Relaxed structures from a DFT study of these cases:
- WF6 adsorbed on a full inhibitor layer of acetic acid (bound by AcOH + OH* → C2H3O2* + H2O; 3.4 per nm²) on amorphous SiO2 with 4.1 OH per nm²
- the reaction WF6 → WF5* + F* at a full inhibitor layer of acetic acid (bound by AcOH + OH* → C2H3O2* + H2O; 3.4 per nm²) on amorphous SiO2 with 4.1 OH per nm²
- the reaction [C2H3O2]* + WF6 → F* + [C2H3O2]WF5 at a full inhibitor layer of acetic acid (bound by AcOH + OH* → C2H3O2* + H2O; 3.4 per nm²) on amorphous SiO2 with 4.1 OH per nm²
- the reaction O-H* + WF6 → O-WF5* + HF at a full inhibitor layer of acetic acid (bound by AcOH + OH* → C2H3O2* + H2O; 3.4 per nm²) on amorphous SiO2 with 4.1 OH per nm²
- WF6 adsorbed on a full inhibitor layer of acetic acid (bound by AcOH + OH* → C2H3O2* + H2O; 3.4 per nm²), less one molecule per cell, on amorphous SiO2 with 4.1 OH per nm²
- the reaction [C2H3O2]* + WF6 → F* + [C2H3O2]WF5 at a full inhibitor layer of acetic acid (bound by AcOH + OH* → C2H3O2* + H2O; 3.4 per nm²), less one molecule per cell, on amorphous SiO2 with 4.1 OH per nm²
- the reaction O-H* + WF6 → O-WF5* + HF at a full inhibitor layer of acetic acid (bound by AcOH + OH* → C2H3O2* + H2O; 3.4 per nm²), less one molecule per cell, on amorphous SiO2 with 4.1 OH per nm²
- the reaction WF6 → WF5* + F* at a full inhibitor layer of acetic acid (bound by AcOH + OH* → C2H3O2* + H2O; 3.4 per nm²), less one molecule per cell, on amorphous SiO2 with 4.1 OH per nm²

They can include metastable forms and reference structures, such as a clean host or a free molecule. Learned potentials proposed many of the starting structures, and made any amorphous part.

A slab (C8F6H20O64Si29W), relaxed in r2SCAN+rVV10 with the first 34 atoms held:
128
Lattice="12.0481 0 0 -0.1842 12.0409 0 0 0 27.5" pbc="T T F"
H 6.495 8.504 6
H 1.397 2.37 6.221
H 5.891 4.253 6.189
H 11.44 11.547 6.235
O 0.269 11.591 6.618
O 0.771 2.226 6.933
O 8.161 3.645 7.092
H 10.633 4.226 7.212
Si 6.606 3.958 7.436
Si 6.571 8.685 7.449
Si 0.771 0.764 7.654
O 7.192 10.182 7.743
H 2.94 4.14 7.884
Si 9.444 3.98 8.027
O 5.941 2.668 8.148
O 7.549 7.546 8.092
O 5.076 8.57 8.086
O 2.237 0.405 8.21
O 6.488 5.182 8.481
O 9.145 0.083 8.704
O 11.695 0.874 8.784
O 9.067 5.368 8.81
O 3.884 10.753 8.875
O 9.703 2.679 8.951
Si 7.654 6.183 8.968
Si 7.948 10.878 9
Si 3.326 0.06 9.347
Si 10.2 1.178 9.301
Si 4.285 9.267 9.312
O 8.806 9.659 9.647
O 2.968 8.441 9.835
O 6.863 11.426 10.101
O 5.329 9.28 10.562
O 2.308 11.819 10.685
Si 2.943 4.308 9.347
Si 5.32 2.543 9.643
O 2.835 5.89 9.578
O 4.452 1.18 9.655
O 4.338 3.775 9.966
O 1.757 3.556 10.162
O 7.237 6.517 10.473
O 6.501 2.67 10.743
Si 2.818 7.063 10.662
O 10.345 1.122 10.911
Si 9.238 9.448 11.228
O 11.638 3.378 11.534
O 1.444 6.966 11.528
O 4.157 7.032 11.594
O 10.74 9.886 11.642
Si 1.207 3.359 11.678
O 8.984 7.929 11.737
Si 7.141 11.479 11.707
O 8.972 3.188 11.789
Si 10.404 2.409 11.916
Si 7.63 7.053 11.926
Si 5.001 8.399 11.908
O 7.885 0.9 12.035
Si 7.522 2.467 11.968
Si 2.034 0.297 12.149
O 8.259 10.398 12.076
O 1.757 1.909 12.214
O 6.424 7.963 12.542
O 1.632 4.637 12.634
O 0.533 11.508 12.58
O 7.829 5.741 12.843
O 4.005 9.297 12.784
O 5.958 11.206 12.776
Si 1.107 6.174 12.92
Si 11.385 10.512 13.005
O 3.069 11.886 13.127
O 11.569 6.06 13.331
O 10.739 1.89 13.401
O 6.869 2.825 13.414
Si 3.484 10.455 13.776
O 11.872 9.24 13.924
O 10.305 11.359 13.872
O 1.674 7.24 14.049
Si 8.153 5.461 14.389
Si 5.981 11.335 14.416
Si 10.203 0.802 14.473
O 2.195 9.866 14.478
O 8.773 3.985 14.636
Si 1.165 8.667 14.647
O 8.634 1.128 14.702
O 6.107 0.833 14.827
Si 7.256 1.963 14.755
Si 10.898 6.101 14.798
O 9.345 6.482 14.79
O 4.611 10.663 14.909
O 7.258 10.467 14.985
O 6.752 5.808 15.183
H 9.218 3.83 15.492
O 1.327 4.87 15.5
O 11.152 4.746 15.709
F 11.489 7.268 15.677
H 9.628 9.684 15.758
O 10.965 0.913 15.891
C 0.378 4.415 16.088
O 7.027 2.726 16.207
C 7.772 10.586 16.248
O 1.202 8.637 16.308
H 8.434 8.571 16.387
H 10.494 1.459 16.537
C 6.666 5.799 16.541
C 8.84 9.578 16.506
H 4.561 5.524 16.556
H 5.078 7.191 16.675
H 0.589 2.469 16.852
C 5.306 6.178 17.012
O 7.379 11.422 17.019
O 9.093 2.76 17.085
C 7.889 2.72 17.246
C 0.435 3.478 17.241
O 7.618 5.516 17.226
H 9.244 9.705 17.504
H 11.56 3.496 17.815
H 1.291 3.74 17.858
F 3.154 8.243 18.047
H 5.251 6.135 18.095
F 1.058 6.678 18.081
W 1.321 8.518 18.121
F 11.548 8.768 18.329
F 1.594 10.335 18.312
C 7.206 2.631 18.561
H 6.332 3.28 18.577
H 6.859 1.6 18.672
H 7.894 2.88 19.362
F 1.447 8.366 19.969

A slab (C8H20O64Si29), relaxed in r2SCAN+rVV10 with the first 34 atoms held:
121
Lattice="12.0481 0 0 -0.1842 12.0409 0 0 0 27.5" pbc="T T F"
H 6.495 8.504 6
H 1.397 2.37 6.221
H 5.891 4.253 6.189
H 11.44 11.547 6.235
O 0.269 11.591 6.618
O 0.771 2.226 6.933
O 8.161 3.645 7.092
H 10.633 4.226 7.212
Si 6.606 3.958 7.436
Si 6.571 8.685 7.449
Si 0.771 0.764 7.654
O 7.192 10.182 7.743
H 2.94 4.14 7.884
Si 9.444 3.98 8.027
O 5.941 2.668 8.148
O 7.549 7.546 8.092
O 5.076 8.57 8.086
O 2.237 0.405 8.21
O 6.488 5.182 8.481
O 9.145 0.083 8.704
O 11.695 0.874 8.784
O 9.067 5.368 8.81
O 3.884 10.753 8.875
O 9.703 2.679 8.951
Si 7.654 6.183 8.968
Si 7.948 10.878 9
Si 3.326 0.06 9.347
Si 10.2 1.178 9.301
Si 4.285 9.267 9.312
O 8.806 9.659 9.647
O 2.968 8.441 9.835
O 6.863 11.426 10.101
O 5.329 9.28 10.562
O 2.308 11.819 10.685
Si 3.003 4.298 9.327
O 3.012 5.893 9.464
O 4.472 1.164 9.662
Si 5.352 2.522 9.656
O 4.369 3.747 9.989
O 1.791 3.582 10.133
O 7.312 6.464 10.517
Si 2.848 7.022 10.577
O 6.54 2.663 10.758
O 10.339 1.101 10.906
Si 9.2 9.494 11.219
O 1.408 6.774 11.285
O 10.682 10.026 11.499
O 11.743 3.277 11.572
O 4.131 7.039 11.587
Si 1.315 3.31 11.662
O 9.014 7.979 11.737
Si 7.1 11.495 11.713
O 9.049 3.183 11.76
Si 10.459 2.366 11.926
Si 4.974 8.404 11.925
Si 7.599 2.477 11.963
Si 7.678 7.09 11.951
Si 2.007 0.287 12.135
O 7.898 0.896 12.052
O 8.186 10.385 12.094
O 1.973 1.92 12.21
O 0.323 11.817 12.357
O 6.411 7.947 12.521
O 1.757 4.569 12.614
O 5.869 11.284 12.747
Si 1.218 6.103 12.763
Si 11.411 10.618 12.813
O 4.002 9.255 12.892
O 8.003 5.927 13.015
O 2.747 11.607 13.255
O 10.731 1.825 13.415
O 7.043 2.881 13.44
O 11.754 6.062 13.375
O 0.203 9.358 13.376
O 1.953 7.233 13.685
H 5.428 5.268 13.763
O 10.372 11.269 13.891
Si 3.359 10.28 13.971
Si 1.144 8.48 14.361
Si 5.884 11.394 14.39
Si 10.231 0.718 14.481
Si 8.541 5.7 14.515
O 9.166 4.212 14.611
O 8.664 1.056 14.733
Si 7.322 1.943 14.747
H 4.096 6.034 14.683
O 6.097 0.902 14.807
C 5.072 5.563 14.753
Si 11.305 6.48 14.89
O 9.72 6.763 14.896
O 2.264 9.508 14.894
O 7.16 10.503 14.918
O 4.523 10.769 14.96
H 5.005 4.646 15.343
H 9.638 3.97 15.42
C 6.055 6.488 15.387
O 0.103 7.772 15.403
O 1.649 5.025 15.539
O 7.312 5.919 15.562
H 9.387 9.51 15.664
O 5.842 7.596 15.779
O 10.989 0.854 15.902
O 11.508 5.222 15.964
O 7.163 2.831 16.131
C 0.682 4.654 16.157
C 7.612 10.55 16.207
H 10.505 1.421 16.52
H 8.153 8.537 16.45
C 8.647 9.512 16.464
H 0.454 2.616 16.6
O 7.192 11.355 16.998
O 9.206 2.852 17.074
C 0.661 3.541 17.146
C 8.005 3.031 17.151
H 9.115 9.682 17.429
H 1.64 3.446 17.608
H 11.925 3.677 17.887
H 6.827 4.485 18.126
C 7.305 3.533 18.367
H 6.515 2.834 18.643
H 8.008 3.661 19.183

A slab (C8F6H20O64Si29W), relaxed in r2SCAN+rVV10 with the first 34 atoms held:
128
Lattice="12.0481 0 0 -0.1842 12.0409 0 0 0 27.5" pbc="T T F"
H 6.495 8.504 6
H 1.397 2.37 6.221
H 5.891 4.253 6.189
H 11.44 11.547 6.235
O 0.269 11.591 6.618
O 0.771 2.226 6.933
O 8.161 3.645 7.092
H 10.633 4.226 7.212
Si 6.606 3.958 7.436
Si 6.571 8.685 7.449
Si 0.771 0.764 7.654
O 7.192 10.182 7.743
H 2.94 4.14 7.884
Si 9.444 3.98 8.027
O 5.941 2.668 8.148
O 7.549 7.546 8.092
O 5.076 8.57 8.086
O 2.237 0.405 8.21
O 6.488 5.182 8.481
O 9.145 0.083 8.704
O 11.695 0.874 8.784
O 9.067 5.368 8.81
O 3.884 10.753 8.875
O 9.703 2.679 8.951
Si 7.654 6.183 8.968
Si 7.948 10.878 9
Si 3.326 0.06 9.347
Si 10.2 1.178 9.301
Si 4.285 9.267 9.312
O 8.806 9.659 9.647
O 2.968 8.441 9.835
O 6.863 11.426 10.101
O 5.329 9.28 10.562
O 2.308 11.819 10.685
Si 3.001 4.299 9.326
O 3.004 5.892 9.479
O 4.471 1.164 9.662
Si 5.35 2.522 9.655
O 4.366 3.746 9.99
O 1.786 3.575 10.118
O 7.313 6.457 10.521
Si 2.838 7.028 10.584
O 6.538 2.662 10.757
O 10.341 1.099 10.904
Si 9.195 9.488 11.221
O 1.394 6.795 11.287
O 10.678 10.013 11.507
Si 1.306 3.316 11.646
O 11.737 3.286 11.56
O 4.118 7.046 11.6
O 9.052 3.185 11.74
O 9.005 7.975 11.743
Si 7.103 11.497 11.712
Si 10.46 2.368 11.919
Si 4.968 8.408 11.931
O 7.907 0.897 12.047
Si 7.606 2.477 11.951
Si 7.668 7.086 11.959
Si 1.993 0.295 12.127
O 8.184 10.383 12.096
O 1.965 1.929 12.204
O 0.307 11.826 12.337
O 6.404 7.947 12.523
O 1.751 4.584 12.587
O 5.873 11.298 12.747
Si 1.204 6.117 12.761
Si 11.416 10.617 12.811
O 4.003 9.279 12.886
O 7.991 5.926 13.032
O 2.724 11.62 13.255
O 10.739 1.818 13.401
O 7.067 2.886 13.432
O 11.745 6.074 13.382
O 0.235 9.373 13.366
O 1.955 7.232 13.689
H 5.441 5.064 13.824
H 3.686 4.894 13.947
O 10.381 11.263 13.898
Si 3.353 10.299 13.966
Si 1.158 8.489 14.365
Si 5.88 11.416 14.389
Si 10.25 0.719 14.477
O 9.301 4.19 14.506
C 4.626 4.794 14.492
Si 8.621 5.649 14.482
O 8.683 1.06 14.735
Si 7.344 1.95 14.74
O 6.108 0.924 14.804
H 4.716 3.767 14.836
Si 11.317 6.496 14.904
O 9.726 6.768 14.899
O 2.281 9.513 14.901
O 7.13 10.505 14.943
O 4.509 10.813 14.949
H 9.59 3.846 15.371
O 1.629 4.968 15.418
O 0.1 7.801 15.399
O 4.738 6.975 15.534
C 4.578 5.709 15.637
F 7.462 5.751 15.554
H 9.324 9.416 15.772
O 11.029 0.861 15.886
O 11.543 5.271 16.005
O 7.2 2.864 16.102
C 0.705 4.675 16.14
C 7.601 10.567 16.227
H 7.983 8.498 16.434
H 10.587 1.447 16.513
C 8.529 9.44 16.518
H 0.611 2.662 16.725
O 4.369 5.332 16.836
F 5.189 8.892 16.927
O 9.26 3.005 16.981
O 7.284 11.448 16.983
C 8.05 3.073 17.118
F 2.732 7.33 17.07
C 0.75 3.635 17.205
H 8.943 9.544 17.516
W 4.498 7.313 17.61
H 1.736 3.637 17.664
F 6.283 6.864 17.803
H -0.036 3.776 17.942
H 6.708 4.285 18.208
C 7.353 3.421 18.382
H 6.704 2.591 18.667
F 3.971 8.538 18.896
F 4.272 6.214 19.089
H 8.073 3.631 19.166

A slab (C6FH17O62Si29), relaxed in r2SCAN+rVV10 with the first 34 atoms held:
115
Lattice="12.0481 0 0 -0.1842 12.0409 0 0 0 27.5" pbc="T T F"
H 6.495 8.504 6
H 1.397 2.37 6.221
H 5.891 4.253 6.189
H 11.44 11.547 6.235
O 0.269 11.591 6.618
O 0.771 2.226 6.933
O 8.161 3.645 7.092
H 10.633 4.226 7.212
Si 6.606 3.958 7.436
Si 6.571 8.685 7.449
Si 0.771 0.764 7.654
O 7.192 10.182 7.743
H 2.94 4.14 7.884
Si 9.444 3.98 8.027
O 5.941 2.668 8.148
O 7.549 7.546 8.092
O 5.076 8.57 8.086
O 2.237 0.405 8.21
O 6.488 5.182 8.481
O 9.145 0.083 8.704
O 11.695 0.874 8.784
O 9.067 5.368 8.81
O 3.884 10.753 8.875
O 9.703 2.679 8.951
Si 7.654 6.183 8.968
Si 7.948 10.878 9
Si 3.326 0.06 9.347
Si 10.2 1.178 9.301
Si 4.285 9.267 9.312
O 8.806 9.659 9.647
O 2.968 8.441 9.835
O 6.863 11.426 10.101
O 5.329 9.28 10.562
O 2.308 11.819 10.685
Si 3.001 4.298 9.326
O 3.007 5.893 9.466
O 4.471 1.164 9.663
Si 5.351 2.522 9.655
O 4.368 3.747 9.987
O 1.79 3.58 10.13
O 7.316 6.46 10.521
Si 2.847 7.023 10.579
O 6.54 2.66 10.756
O 10.343 1.102 10.905
Si 9.198 9.488 11.219
O 1.411 6.776 11.294
O 10.682 10.017 11.499
O 11.742 3.283 11.571
O 4.132 7.04 11.584
Si 1.314 3.315 11.659
O 9.008 7.977 11.744
Si 7.106 11.497 11.711
O 9.049 3.185 11.752
Si 10.46 2.37 11.922
Si 4.973 8.402 11.924
O 7.905 0.897 12.048
Si 7.6 2.478 11.958
Si 7.669 7.087 11.959
Si 2.006 0.291 12.133
O 8.19 10.386 12.095
O 1.967 1.921 12.208
O 0.325 11.811 12.357
O 6.41 7.957 12.523
O 1.76 4.568 12.611
Si 1.234 6.104 12.773
Si 11.414 10.612 12.81
O 5.879 11.29 12.753
O 4.004 9.263 12.887
O 7.995 5.936 13.037
O 2.752 11.621 13.255
O 10.732 1.822 13.408
O 7.054 2.876 13.438
O 11.77 6.064 13.392
O 0.208 9.355 13.378
O 1.966 7.239 13.69
O 10.375 11.263 13.889
Si 3.36 10.289 13.963
Si 1.155 8.484 14.362
Si 5.888 11.4 14.392
Si 10.238 0.714 14.473
O 9.242 4.198 14.542
Si 8.601 5.677 14.497
O 8.67 1.046 14.734
Si 7.332 1.943 14.743
O 6.108 0.902 14.826
Si 11.327 6.486 14.905
O 9.739 6.772 14.898
O 2.27 9.52 14.893
O 7.156 10.498 14.935
O 4.53 10.763 14.958
H 9.654 3.915 15.372
O 0.119 7.783 15.415
O 1.645 5.016 15.524
F 7.455 5.844 15.575
H 9.475 9.644 15.704
O 11.001 0.846 15.893
O 11.517 5.239 15.992
O 7.2 2.845 16.118
C 0.688 4.656 16.161
C 7.629 10.565 16.214
H 8.267 8.55 16.343
H 10.54 1.437 16.505
C 8.692 9.549 16.458
H 0.517 2.611 16.605
O 9.254 2.91 17.028
O 7.211 11.362 17.013
C 8.05 3.061 17.125
C 0.678 3.545 17.153
H 9.103 9.671 17.455
H 1.65 3.483 17.635
H 11.923 3.656 17.878
H 6.742 4.402 18.102
C 7.355 3.536 18.354
H 6.678 2.752 18.699
H 8.076 3.781 19.127

A molecule (C2F5H3O2W), relaxed in r2SCAN+rVV10:
13
C2F5H3O2W
C 0.055 -1.369 -1.948
C 0.014 -0.527 -0.737
O 0.187 0.733 -0.769
O -0.201 -0.989 0.427
H 0.937 -1.119 -2.537
H -0.821 -1.136 -2.558
H 0.047 -2.422 -1.683
W -0.032 0.942 1.352
F -0.52 2.039 2.763
F -1.8 0.978 0.839
F 0.511 2.602 0.744
F -0.143 -0.268 2.747
F 1.765 0.536 1.36
